Relaxed structures: Fm-3m Rb2SnCl6(110) on Fd-3m Lu2Ti2O7(110)

1 cell of Rb2SnCl6(110) on 1 of Lu2Ti2O7(110), with [1-10] along [1-10]; the film is strained by −0.9% and −0.9% in the plane and +0.8% along its normal. The learned potential PET-MAD placed the film on the substrate, for up to three pairs of terminations. DFT then relaxed up to 6 Å on each side of the interface, with the rest of the substrate held and the rest of the film rigid, and the same atoms of each slab alone.

The interface (36 Cl, 24 Lu, 84 O, 12 Rb, 6 Sn and 24 Ti atoms), relaxed in r2SCAN+rVV10:
186
Lattice="7.0265 0 0 0 9.937 0 0 0 57.6" pbc="T T F"
O 1.916 7.409 7.303
O 5.103 7.409 7.299
Ti 3.511 8.386 7.596
Lu 7.025 8.839 7.632
O 2.132 9.895 7.772
O 4.899 9.895 7.776
O 0.001 0.979 8.738
O 3.514 1.992 9.108
O 7.024 4.833 9.119
Ti 1.836 1.094 9.217
Ti 5.19 1.095 9.216
O 3.51 5.107 9.238
Lu 1.76 6.287 9.276
Lu 5.262 6.286 9.277
O 7.024 7.701 9.34
O 3.513 7.898 9.32
O 1.466 2.564 10.545
O 5.559 2.562 10.551
Lu 3.515 3.628 10.704
Ti 0 3.838 10.677
O 1.921 9.927 10.666
O 5.104 9.928 10.665
Ti 3.514 8.68 11.145
O 1.419 5.017 11.311
O 5.603 5.015 11.307
Lu 0.001 8.559 11.25
O 2.077 7.5 11.379
O 4.949 7.501 11.382
Lu 5.332 1.404 12.746
O 3.513 2.57 12.695
O 0 2.934 12.74
O 3.51 9.61 12.732
O 7.024 0.06 12.819
Lu 1.696 1.398 12.75
O 3.515 5.457 12.822
Ti 1.768 6.138 12.793
Ti 5.266 6.137 12.794
O 0.001 7.045 12.815
O 1.467 4.968 14.251
O 5.559 4.968 14.251
O 2.046 7.453 14.251
O 4.981 7.453 14.251
Ti 0 3.726 14.541
Lu 3.513 3.726 14.541
Lu 0 8.695 14.541
Ti 3.513 8.695 14.541
O 2.046 0 14.83
O 4.981 0 14.83
O 1.467 2.484 14.83
O 5.559 2.484 14.83
O 0 0.409 16.297
Ti 1.757 1.242 16.297
Ti 5.27 1.242 16.297
O 3.513 2.075 16.297
O 0 4.559 16.297
O 3.513 4.968 16.297
Lu 1.757 6.211 16.297
Lu 5.27 6.211 16.297
O 0 7.453 16.297
O 3.513 7.862 16.297
O 2.046 0 17.765
O 4.981 0 17.765
O 1.467 2.484 17.765
O 5.559 2.484 17.765
Ti 0 3.726 18.054
Lu 3.513 3.726 18.054
Lu 0 8.695 18.054
Ti 3.513 8.695 18.054
O 1.467 4.968 18.343
O 5.559 4.968 18.343
O 2.046 7.453 18.343
O 4.981 7.453 18.343
O 0 0 19.811
Lu 1.757 1.242 19.811
Lu 5.27 1.242 19.811
O 3.513 2.484 19.811
O 0 2.893 19.811
O 3.513 5.378 19.811
Ti 1.757 6.211 19.811
Ti 5.27 6.211 19.811
O 0 7.044 19.811
O 3.513 9.528 19.811
O 1.467 4.968 21.278
O 5.559 4.968 21.278
O 2.046 7.453 21.278
O 4.981 7.453 21.278
Ti 0 3.726 21.567
Lu 3.513 3.726 21.567
Lu 0 8.695 21.567
Ti 3.513 8.695 21.567
O 2.046 0 21.857
O 4.981 0 21.857
O 1.467 2.484 21.857
O 5.559 2.484 21.857
O 7.024 0.489 23.261
Ti 1.749 1.177 23.303
Ti 5.272 1.179 23.302
O 3.51 2.098 23.292
O 3.515 5.033 23.278
Lu 5.205 6.372 23.346
O 0 4.65 23.35
Lu 1.83 6.378 23.356
O 0.002 7.531 23.392
O 3.517 7.885 23.359
O 1.451 2.527 24.725
O 5.567 2.533 24.728
O 2.055 0.021 24.779
O 4.949 0.035 24.776
Lu 3.506 3.614 24.868
Ti 7.025 3.715 24.924
O 1.591 4.957 25.393
O 5.443 4.968 25.39
Lu 0.016 8.595 25.364
Ti 3.509 8.812 25.393
O 2.058 7.513 25.524
O 4.988 7.532 25.53
Lu 5.256 1.326 26.741
O 7.023 2.896 26.71
O 7.015 0.159 26.8
Lu 1.75 1.327 26.758
O 3.502 2.746 26.774
Ti 5.356 6.081 26.841
Ti 1.692 6.046 26.862
O 0.017 6.929 26.889
O 3.507 9.861 26.913
O 3.527 5.807 27.264
O 1.401 4.855 28.284
O 5.657 4.905 28.288
Ti 0.006 3.376 28.414
Lu 3.606 3.943 28.485
O 1.462 2.304 28.774
O 5.459 2.398 28.754
Cl 1.757 8.102 29.018
Cl 5.278 8.116 29.018
Rb 7.014 0.612 30.641
Sn 3.517 8.159 30.665
Cl 3.512 0.623 30.787
Cl 3.519 5.592 30.766
Rb 0.009 5.879 30.798
Cl 1.829 8.065 32.443
Cl 5.205 8.066 32.443
Cl 1.71 3.171 32.476
Cl 5.319 3.173 32.476
Rb 3.514 0.649 34.228
Cl -0.001 0.711 34.214
Sn 0.002 3.147 34.219
Cl 0.003 5.586 34.274
Rb 3.515 5.624 34.273
Cl 1.724 3.134 35.956
Cl 5.306 3.139 35.956
Cl 1.793 8.106 36.064
Cl 5.237 8.101 36.064
Cl 3.521 0.609 37.795
Rb 0.001 0.66 37.795
Rb 0.002 5.613 37.798
Cl 3.508 5.663 37.798
Sn 3.515 8.104 37.797
Cl 1.792 8.108 39.529
Cl 5.237 8.103 39.529
Cl 1.724 3.133 39.638
Cl 5.306 3.138 39.638
Rb 3.515 0.644 41.371
Cl 7.021 0.694 41.371
Sn 0.002 3.136 41.37
Cl 0.008 5.578 41.368
Rb 3.514 5.628 41.369
Cl 1.724 3.134 43.103
Cl 5.306 3.139 43.102
Cl 1.793 8.106 43.211
Cl 5.237 8.101 43.211
Cl 3.52 0.611 44.927
Rb 0 0.677 44.946
Rb 0.003 5.594 44.947
Cl 3.506 5.663 44.928
Sn 3.515 8.105 44.937
Cl 1.806 8.109 46.694
Cl 5.22 8.101 46.696
Cl 1.688 3.132 46.768
Cl 5.34 3.139 46.772
Rb 3.516 0.805 48.368
Rb 3.513 5.468 48.359
Cl 7.019 0.683 48.515
Cl 0.006 5.584 48.512
Sn 0 3.134 48.587
Cl 1.778 3.132 50.216
Cl 5.25 3.143 50.217

The strained slab of Fm-3m Rb2SnCl6(110) alone (36 Cl, 12 Rb and 6 Sn atoms), relaxed in r2SCAN+rVV10:
54
Lattice="7.0265 0 0 0 9.937 0 0 0 34.56" pbc="T T F"
Cl 1.738 8.13 6.659
Cl 5.304 8.125 6.659
Sn 3.522 8.127 8.283
Cl 3.526 0.638 8.378
Cl 3.518 5.678 8.376
Rb 0.009 0.509 8.513
Rb 0.009 5.808 8.51
Cl 1.834 8.128 10.107
Cl 5.21 8.124 10.106
Cl 1.72 3.155 10.173
Cl 5.326 3.161 10.174
Rb 3.524 0.644 11.91
Cl 0.006 0.718 11.938
Sn 0.01 3.159 11.924
Cl 0.014 5.599 11.938
Rb 3.523 5.672 11.91
Cl 1.732 3.156 13.652
Cl 5.314 3.161 13.652
Cl 1.801 8.128 13.76
Cl 5.245 8.123 13.76
Cl 3.53 0.631 15.491
Rb 0.01 0.681 15.492
Rb 0.01 5.635 15.494
Cl 3.517 5.685 15.494
Sn 3.523 8.126 15.493
Cl 1.801 8.13 17.225
Cl 5.245 8.125 17.226
Cl 1.732 3.155 17.334
Cl 5.315 3.16 17.334
Cl 0.003 0.716 19.067
Rb 3.523 0.666 19.067
Sn 0.01 3.158 19.066
Cl 0.017 5.6 19.065
Rb 3.523 5.65 19.065
Cl 1.732 3.156 20.799
Cl 5.314 3.161 20.799
Cl 1.801 8.128 20.907
Cl 5.245 8.123 20.907
Cl 3.529 0.633 22.623
Rb 0.009 0.699 22.642
Rb 0.011 5.616 22.643
Cl 3.515 5.685 22.624
Sn 3.524 8.127 22.633
Cl 1.815 8.131 24.391
Cl 5.228 8.123 24.392
Cl 1.697 3.154 24.464
Cl 5.349 3.16 24.468
Rb 3.525 0.827 26.064
Rb 3.521 5.49 26.055
Cl 0.001 0.705 26.211
Cl 0.015 5.606 26.208
Sn 0.009 3.156 26.284
Cl 1.787 3.154 27.912
Cl 5.259 3.165 27.913
